Relaxed structures from a DFT study of these cases:
- SiHCl3 adsorbed on Si(100)-(2×1), with one H on each dimer atom
- the reaction Si-H* + SiHCl3 → Si-Cl* + SiH2Cl2 on Si(100)-(2×1), with one H on each dimer atom
- the reaction Si-H* + SiHCl3 → Si-SiHCl2* + HCl on Si(100)-(2×1), with one H on each dimer atom
- the reaction SiHCl3 → SiHCl2* + Cl* (opening one of the surface's Si-Si bonds) on Si(100)-(2×1), with one H on each dimer atom

They can include metastable forms and reference structures, such as a clean host or a free molecule. Learned potentials proposed many of the starting structures, and made any amorphous part.

A slab (Cl3H25Si57), relaxed in r2SCAN+rVV10 with the first 32 atoms held:
85
Lattice="10.8715 0 0 0 10.8715 0 0 0 27.5" pbc="T T F"
H 0.806 0.806 6.006
H 6.239 0.804 6
H 1.912 1.912 6.006
H 7.35 1.914 6
H 3.524 3.524 6.006
H 8.957 3.522 6
H 4.63 4.63 6.006
H 10.068 4.632 6
H 0.804 6.239 6
H 6.242 6.242 6.006
H 7.348 7.348 6.006
H 1.914 7.35 6
H 3.522 8.957 6
H 8.959 8.959 6.006
H 4.632 10.068 6
H 10.066 10.066 6.006
Si 0 0 6.928
Si 5.436 0 6.928
Si 2.718 2.718 6.928
Si 8.154 2.718 6.928
Si 0 5.436 6.928
Si 5.436 5.436 6.928
Si 2.718 8.154 6.928
Si 8.154 8.154 6.928
Si 4.077 1.359 8.287
Si 9.513 1.359 8.287
Si 1.359 4.077 8.287
Si 6.795 4.077 8.287
Si 4.077 6.795 8.287
Si 9.513 6.795 8.287
Si 1.359 9.513 8.287
Si 6.795 9.513 8.287
Si 8.131 0.023 9.644
Si 5.458 2.695 9.644
Si 10.849 2.742 9.643
Si 8.178 5.413 9.643
Si 2.694 5.459 9.644
Si 0.024 8.13 9.645
Si 5.413 8.177 9.643
Si 2.741 10.848 9.643
Si 1.359 1.36 10.916
Si 4.076 4.077 10.919
Si 6.796 6.795 10.916
Si 9.512 9.511 10.919
Si 6.794 1.358 11.084
Si 9.516 4.08 11.083
Si 1.359 6.795 11.087
Si 4.074 9.51 11.083
Si 0.001 0.001 12.231
Si 2.717 2.717 12.235
Si 5.437 5.437 12.231
Si 8.153 8.152 12.235
Si 8.156 2.721 12.478
Si 0.002 5.437 12.492
Si 2.717 8.153 12.489
Si 5.432 10.868 12.482
Si 9.59 1.287 13.717
Si 3.998 1.429 13.724
Si 1.436 3.999 13.733
Si 6.723 4.154 13.718
Si 4.157 6.717 13.727
Si 9.435 6.872 13.733
Si 6.865 9.434 13.724
Si 1.282 9.593 13.728
Si 0.503 2.209 14.948
Si 4.942 3.213 14.935
Si 3.245 4.913 14.935
Si 7.645 5.939 14.948
Si 10.349 8.681 14.935
Si 8.649 10.378 14.934
Si 2.209 0.508 14.951
Si 5.944 7.645 14.951
H 2.587 0.129 16.345
H 0.111 2.583 16.338
H 5.317 2.842 16.332
H 2.907 5.273 16.341
H 8.018 5.547 16.339
H 5.564 8.022 16.344
H 10.708 8.343 16.342
H 8.277 10.753 16.331
H 0.307 5.747 16.547
Si 0.55 5.989 17.976
Cl 1.98 7.415 18.219
Cl 1.171 4.264 18.85
Cl 9.7 6.611 18.856

A slab (Cl3H25Si57), relaxed in r2SCAN+rVV10 with the first 32 atoms held:
85
Lattice="10.8715 0 0 0 10.8715 0 0 0 27.5" pbc="T T F"
H 0.806 0.806 6.006
H 6.239 0.804 6
H 1.912 1.912 6.006
H 7.35 1.914 6
H 3.524 3.524 6.006
H 8.957 3.522 6
H 4.63 4.63 6.006
H 10.068 4.632 6
H 0.804 6.239 6
H 6.242 6.242 6.006
H 7.348 7.348 6.006
H 1.914 7.35 6
H 3.522 8.957 6
H 8.959 8.959 6.006
H 4.632 10.068 6
H 10.066 10.066 6.006
Si 0 0 6.928
Si 5.436 0 6.928
Si 2.718 2.718 6.928
Si 8.154 2.718 6.928
Si 0 5.436 6.928
Si 5.436 5.436 6.928
Si 2.718 8.154 6.928
Si 8.154 8.154 6.928
Si 4.077 1.359 8.287
Si 9.513 1.359 8.287
Si 1.359 4.077 8.287
Si 6.795 4.077 8.287
Si 4.077 6.795 8.287
Si 9.513 6.795 8.287
Si 1.359 9.513 8.287
Si 6.795 9.513 8.287
Si 8.131 0.023 9.644
Si 5.458 2.696 9.644
Si 10.849 2.742 9.643
Si 8.178 5.413 9.642
Si 2.694 5.46 9.645
Si 0.024 8.13 9.645
Si 5.412 8.177 9.643
Si 2.741 10.848 9.643
Si 1.359 1.359 10.916
Si 4.076 4.078 10.919
Si 6.795 6.795 10.915
Si 9.514 9.512 10.919
Si 6.795 1.359 11.082
Si 9.517 4.081 11.082
Si 1.359 6.795 11.088
Si 4.073 9.509 11.083
Si 0.003 0 12.233
Si 2.715 2.718 12.233
Si 5.436 5.439 12.233
Si 8.154 8.151 12.233
Si 8.158 2.722 12.477
Si 0.002 5.438 12.491
Si 2.716 8.153 12.492
Si 5.432 10.868 12.477
Si 9.59 1.289 13.717
Si 4 1.43 13.717
Si 1.436 3.999 13.731
Si 6.724 4.154 13.717
Si 4.155 6.718 13.731
Si 9.436 6.874 13.732
Si 6.865 9.435 13.717
Si 1.28 9.59 13.733
Si 2.212 0.51 14.946
Si 0.506 2.209 14.947
Si 4.943 3.212 14.93
Si 3.245 4.91 14.933
Si 7.645 5.942 14.945
Si 5.946 7.648 14.947
Si 10.344 8.681 14.939
Si 8.646 10.38 14.929
H 2.596 0.142 16.341
H 0.123 2.577 16.342
H 5.317 2.838 16.327
H 2.901 5.252 16.339
H 8.014 5.559 16.341
H 5.579 8.031 16.342
H 10.684 8.34 16.347
H 8.27 10.756 16.324
Cl 0.171 5.628 17.64
Cl 2.531 7.994 17.621
Si 1.577 6.595 18.746
Cl 2.929 5.252 19.447
H 0.92 7.26 19.876

A slab (Cl3H25Si57), relaxed in r2SCAN+rVV10 with the first 32 atoms held:
85
Lattice="10.8715 0 0 0 10.8715 0 0 0 27.5" pbc="T T F"
H 0.806 0.806 6.006
H 6.239 0.804 6
H 1.912 1.912 6.006
H 7.35 1.914 6
H 3.524 3.524 6.006
H 8.957 3.522 6
H 4.63 4.63 6.006
H 10.068 4.632 6
H 0.804 6.239 6
H 6.242 6.242 6.006
H 7.348 7.348 6.006
H 1.914 7.35 6
H 3.522 8.957 6
H 8.959 8.959 6.006
H 4.632 10.068 6
H 10.066 10.066 6.006
Si 0 0 6.928
Si 5.436 0 6.928
Si 2.718 2.718 6.928
Si 8.154 2.718 6.928
Si 0 5.436 6.928
Si 5.436 5.436 6.928
Si 2.718 8.154 6.928
Si 8.154 8.154 6.928
Si 4.077 1.359 8.287
Si 9.513 1.359 8.287
Si 1.359 4.077 8.287
Si 6.795 4.077 8.287
Si 4.077 6.795 8.287
Si 9.513 6.795 8.287
Si 1.359 9.513 8.287
Si 6.795 9.513 8.287
Si 8.134 0.022 9.644
Si 5.46 2.694 9.642
Si 10.849 2.74 9.644
Si 8.176 5.413 9.643
Si 2.695 5.461 9.641
Si 0.024 8.13 9.644
Si 5.411 8.178 9.642
Si 2.74 10.849 9.644
Si 1.357 1.356 10.921
Si 4.077 4.08 10.914
Si 6.792 6.795 10.912
Si 9.514 9.514 10.92
Si 6.798 1.359 11.084
Si 9.513 4.074 11.083
Si 1.359 6.796 11.085
Si 4.076 9.513 11.085
Si 2.716 2.726 12.226
Si 5.438 5.435 12.232
Si 8.146 8.156 12.227
Si 0.004 10.868 12.244
Si 5.438 -0.001 12.48
Si 8.156 2.716 12.488
Si 0 5.433 12.481
Si 2.718 8.153 12.489
Si 9.592 1.279 13.733
Si 4.005 1.443 13.707
Si 1.436 4.002 13.728
Si 6.719 4.154 13.725
Si 4.156 6.718 13.726
Si 9.428 6.867 13.709
Si 6.871 9.436 13.728
Si 1.286 9.585 13.744
Si 2.225 0.52 14.936
Si 0.512 2.211 14.949
Si 4.928 3.224 14.943
Si 3.227 4.929 14.946
Si 7.646 5.944 14.943
Si 5.943 7.647 14.947
Si 10.349 8.65 14.935
Si 8.657 10.363 14.951
H 2.653 0.178 16.323
H 0.139 2.582 16.347
H 5.302 2.84 16.336
H 2.853 5.31 16.34
H 8.03 5.57 16.337
H 5.562 8.023 16.339
H 10.687 8.227 16.325
H 8.281 10.735 16.346
H 2.405 8.456 16.673
Si 2.232 8.601 18.124
Cl 0.845 10.03 18.535
Cl 1.616 6.832 18.907
Cl 4.004 9.143 18.952

A slab (Cl3H25Si57), relaxed in r2SCAN+rVV10 with the first 32 atoms held:
85
Lattice="10.8715 0 0 0 10.8715 0 0 0 27.5" pbc="T T F"
H 0.806 0.806 6.006
H 6.239 0.804 6
H 1.912 1.912 6.006
H 7.35 1.914 6
H 3.524 3.524 6.006
H 8.957 3.522 6
H 4.63 4.63 6.006
H 10.068 4.632 6
H 0.804 6.239 6
H 6.242 6.242 6.006
H 7.348 7.348 6.006
H 1.914 7.35 6
H 3.522 8.957 6
H 8.959 8.959 6.006
H 4.632 10.068 6
H 10.066 10.066 6.006
Si 0 0 6.928
Si 5.436 0 6.928
Si 2.718 2.718 6.928
Si 8.154 2.718 6.928
Si 0 5.436 6.928
Si 5.436 5.436 6.928
Si 2.718 8.154 6.928
Si 8.154 8.154 6.928
Si 4.077 1.359 8.287
Si 9.513 1.359 8.287
Si 1.359 4.077 8.287
Si 6.795 4.077 8.287
Si 4.077 6.795 8.287
Si 9.513 6.795 8.287
Si 1.359 9.513 8.287
Si 6.795 9.513 8.287
Si 8.132 0.021 9.645
Si 5.46 2.694 9.644
Si 10.848 2.744 9.644
Si 8.176 5.414 9.644
Si 2.694 5.459 9.643
Si 0.023 8.129 9.645
Si 5.415 8.177 9.645
Si 2.741 10.848 9.644
Si 1.358 1.36 10.917
Si 4.076 4.077 10.918
Si 6.797 6.795 10.921
Si 9.511 9.511 10.921
Si 6.795 1.357 11.086
Si 9.513 4.078 11.085
Si 1.359 6.796 11.086
Si 4.079 9.512 11.085
Si -0.001 0.004 12.231
Si 2.718 2.717 12.235
Si 5.433 5.437 12.234
Si 8.156 8.15 12.245
Si 8.154 2.717 12.484
Si 0 5.436 12.491
Si 2.72 8.152 12.488
Si 5.436 10.869 12.489
Si 9.589 1.283 13.726
Si 4.001 1.433 13.729
Si 1.436 3.999 13.73
Si 6.715 4.152 13.718
Si 4.155 6.719 13.734
Si 9.44 6.868 13.744
Si 6.872 9.433 13.737
Si 1.286 9.596 13.72
Si 0.506 2.21 14.948
Si 4.932 3.222 14.947
Si 3.229 4.923 14.948
Si 7.641 5.932 14.947
Si 10.367 8.679 14.939
Si 2.21 0.508 14.951
Si 5.945 7.642 14.959
Si 8.658 10.372 14.951
H 2.584 0.124 16.344
H 0.122 2.585 16.341
H 5.312 2.85 16.342
H 2.858 5.291 16.346
H 7.997 5.522 16.337
H 10.771 8.35 16.336
H 8.288 10.748 16.347
H 5.567 8.016 16.354
H 10.805 5.736 16.671
Si 10.838 5.966 18.122
Cl 1.658 6.976 18.617
Cl 9.223 7.062 18.689
Cl 10.812 4.177 19.082

A slab (Cl3H25Si57), relaxed in r2SCAN+rVV10 with the first 32 atoms held:
85
Lattice="10.8715 0 0 0 10.8715 0 0 0 27.5" pbc="T T F"
H 0.806 0.806 6.006
H 6.239 0.804 6
H 1.912 1.912 6.006
H 7.35 1.914 6
H 3.524 3.524 6.006
H 8.957 3.522 6
H 4.63 4.63 6.006
H 10.068 4.632 6
H 0.804 6.239 6
H 6.242 6.242 6.006
H 7.348 7.348 6.006
H 1.914 7.35 6
H 3.522 8.957 6
H 8.959 8.959 6.006
H 4.632 10.068 6
H 10.066 10.066 6.006
Si 0 0 6.928
Si 5.436 0 6.928
Si 2.718 2.718 6.928
Si 8.154 2.718 6.928
Si 0 5.436 6.928
Si 5.436 5.436 6.928
Si 2.718 8.154 6.928
Si 8.154 8.154 6.928
Si 4.077 1.359 8.287
Si 9.513 1.359 8.287
Si 1.359 4.077 8.287
Si 6.795 4.077 8.287
Si 4.077 6.795 8.287
Si 9.513 6.795 8.287
Si 1.359 9.513 8.287
Si 6.795 9.513 8.287
Si 8.13 0.024 9.645
Si 5.46 2.694 9.645
Si 10.848 2.741 9.643
Si 8.176 5.412 9.643
Si 2.696 5.458 9.644
Si 0.022 8.132 9.644
Si 5.413 8.178 9.643
Si 2.742 10.849 9.643
Si 1.359 1.359 10.916
Si 4.078 4.076 10.919
Si 6.795 6.795 10.916
Si 9.511 9.514 10.919
Si 6.795 1.359 11.088
Si 9.508 4.073 11.083
Si 1.359 6.795 11.082
Si 4.082 9.518 11.083
Si 0 0.003 12.233
Si 2.718 2.716 12.234
Si 5.439 5.436 12.233
Si 8.151 8.154 12.234
Si 5.438 0.003 12.493
Si 8.151 2.716 12.493
Si 10.867 5.432 12.476
Si 2.722 8.158 12.476
Si 9.591 1.281 13.732
Si 3.999 1.438 13.734
Si 1.428 4 13.717
Si 6.716 4.155 13.734
Si 4.155 6.726 13.716
Si 9.436 6.865 13.717
Si 6.873 9.435 13.734
Si 1.289 9.59 13.717
Si 2.208 0.506 14.946
Si 0.509 2.212 14.947
Si 4.906 3.248 14.939
Si 3.208 4.946 14.928
Si 7.648 5.946 14.946
Si 5.942 7.644 14.947
Si 10.381 8.645 14.93
Si 8.683 10.343 14.936
H 2.575 0.122 16.341
H 0.142 2.595 16.342
H 5.243 2.911 16.349
H 2.833 5.323 16.324
H 8.032 5.579 16.341
H 5.559 8.009 16.343
H 10.755 8.271 16.326
H 8.347 10.683 16.344
Cl 5.604 0.18 17.568
Cl 7.963 2.552 17.578
Si 6.953 1.192 18.704
Cl 8.272 10.75 19.516
H 6.241 1.895 19.776

A slab (Cl3H25Si57), relaxed in r2SCAN+rVV10 with the first 32 atoms held:
85
Lattice="10.8715 0 0 0 10.8715 0 0 0 27.5" pbc="T T F"
H 0.806 0.806 6.006
H 6.239 0.804 6
H 1.912 1.912 6.006
H 7.35 1.914 6
H 3.524 3.524 6.006
H 8.957 3.522 6
H 4.63 4.63 6.006
H 10.068 4.632 6
H 0.804 6.239 6
H 6.242 6.242 6.006
H 7.348 7.348 6.006
H 1.914 7.35 6
H 3.522 8.957 6
H 8.959 8.959 6.006
H 4.632 10.068 6
H 10.066 10.066 6.006
Si 0 0 6.928
Si 5.436 0 6.928
Si 2.718 2.718 6.928
Si 8.154 2.718 6.928
Si 0 5.436 6.928
Si 5.436 5.436 6.928
Si 2.718 8.154 6.928
Si 8.154 8.154 6.928
Si 4.077 1.359 8.287
Si 9.513 1.359 8.287
Si 1.359 4.077 8.287
Si 6.795 4.077 8.287
Si 4.077 6.795 8.287
Si 9.513 6.795 8.287
Si 1.359 9.513 8.287
Si 6.795 9.513 8.287
Si 8.13 0.024 9.644
Si 5.459 2.697 9.644
Si 10.848 2.742 9.643
Si 8.175 5.413 9.644
Si 2.695 5.459 9.644
Si 0.025 8.131 9.643
Si 5.413 8.177 9.644
Si 2.742 10.846 9.642
Si 1.359 1.357 10.913
Si 4.078 4.079 10.92
Si 6.793 6.794 10.92
Si 9.515 9.513 10.914
Si 6.795 1.362 11.084
Si 9.511 4.077 11.083
Si 1.36 6.795 11.085
Si 4.076 9.511 11.085
Si 0 0.001 12.231
Si 2.72 2.712 12.226
Si 5.433 5.439 12.242
Si 8.159 8.152 12.227
Si 5.436 0.002 12.481
Si 8.152 2.721 12.487
Si 10.869 5.436 12.482
Si 2.718 8.154 12.489
Si 9.589 1.284 13.725
Si 4 1.434 13.724
Si 1.433 3.993 13.71
Si 6.717 4.156 13.732
Si 4.15 6.722 13.742
Si 9.437 6.872 13.727
Si 6.877 9.439 13.71
Si 1.281 9.592 13.725
Si 2.21 0.508 14.943
Si 0.508 2.212 14.942
Si 4.928 3.222 14.947
Si 3.217 4.914 14.934
Si 7.647 5.947 14.95
Si 5.953 7.659 14.938
Si 10.362 8.665 14.943
Si 8.659 10.366 14.941
H 2.588 0.129 16.337
H 0.133 2.598 16.335
H 5.298 2.846 16.343
H 2.798 5.251 16.326
H 8.023 5.575 16.346
H 5.605 8.08 16.326
H 10.739 8.292 16.338
H 8.274 10.741 16.334
H 2.936 7.866 16.669
Si 2.998 7.662 18.122
Cl 4.506 6.383 18.595
Cl 1.239 6.881 18.771
Cl 3.331 9.448 19.028

A slab (Cl3H25Si57), relaxed in r2SCAN+rVV10 with the first 32 atoms held:
85
Lattice="10.8715 0 0 0 10.8715 0 0 0 27.5" pbc="T T F"
H 0.806 0.806 6.005
H 6.239 0.804 6
H 1.912 1.912 6.005
H 7.35 1.914 6
H 3.524 3.524 6.005
H 8.957 3.522 6
H 4.63 4.63 6.005
H 10.068 4.632 6
H 0.804 6.239 6
H 6.242 6.242 6.005
H 7.348 7.348 6.005
H 1.914 7.35 6
H 3.522 8.957 6
H 8.959 8.959 6.005
H 4.632 10.068 6
H 10.066 10.066 6.005
Si 0 0 6.928
Si 5.436 0 6.928
Si 2.718 2.718 6.928
Si 8.154 2.718 6.928
Si 0 5.436 6.928
Si 5.436 5.436 6.928
Si 2.718 8.154 6.928
Si 8.154 8.154 6.928
Si 4.077 1.359 8.287
Si 9.513 1.359 8.287
Si 1.359 4.077 8.287
Si 6.795 4.077 8.287
Si 4.077 6.795 8.287
Si 9.513 6.795 8.287
Si 1.359 9.513 8.287
Si 6.795 9.513 8.287
Si 2.731 0.002 9.644
Si 8.133 0.021 9.64
Si 5.458 2.696 9.648
Si 10.867 2.735 9.64
Si 8.153 5.423 9.644
Si 2.692 5.462 9.649
Si 0.031 8.123 9.645
Si 5.419 8.158 9.64
Si 4.074 4.08 10.927
Si 9.518 9.507 10.908
Si 1.385 1.395 10.965
Si 9.515 4.081 11.031
Si 6.759 6.769 10.965
Si 4.073 9.51 11.03
Si 6.798 1.356 11.078
Si 1.363 6.791 11.1
Si 0.009 0 12.221
Si 8.154 8.145 12.221
Si 2.754 2.769 12.317
Si 5.384 5.4 12.317
Si 8.193 2.724 12.436
Si 5.43 10.832 12.435
Si 10.841 5.412 12.46
Si 2.742 8.185 12.46
Si 9.595 1.28 13.7
Si 4.021 1.371 13.715
Si 6.782 4.133 13.716
Si 9.431 6.865 13.711
Si 6.875 9.43 13.699
Si 1.289 9.594 13.711
Si 1.381 4.018 13.774
Si 4.136 6.774 13.773
H 1.373 6.781 14.84
Si 10.357 8.668 14.916
Si 8.658 10.367 14.915
Si 2.212 0.495 14.961
Si 0.49 2.186 14.964
Si 5.582 2.571 14.983
Si 2.43 5.725 15.024
Si 7.658 5.942 14.962
Si 5.968 7.664 14.963
H 6.561 1.594 15.539
H 0.056 2.518 16.348
H 5.636 8.099 16.347
H 10.714 8.311 16.318
H 8.288 10.738 16.312
H 2.588 0.102 16.351
H 8.052 5.566 16.351
Cl 4.7 3.448 16.643
Si 2.34 5.82 17.377
H 1.33 6.84 17.734
Cl 1.711 4.08 18.263
Cl 4.086 6.434 18.262
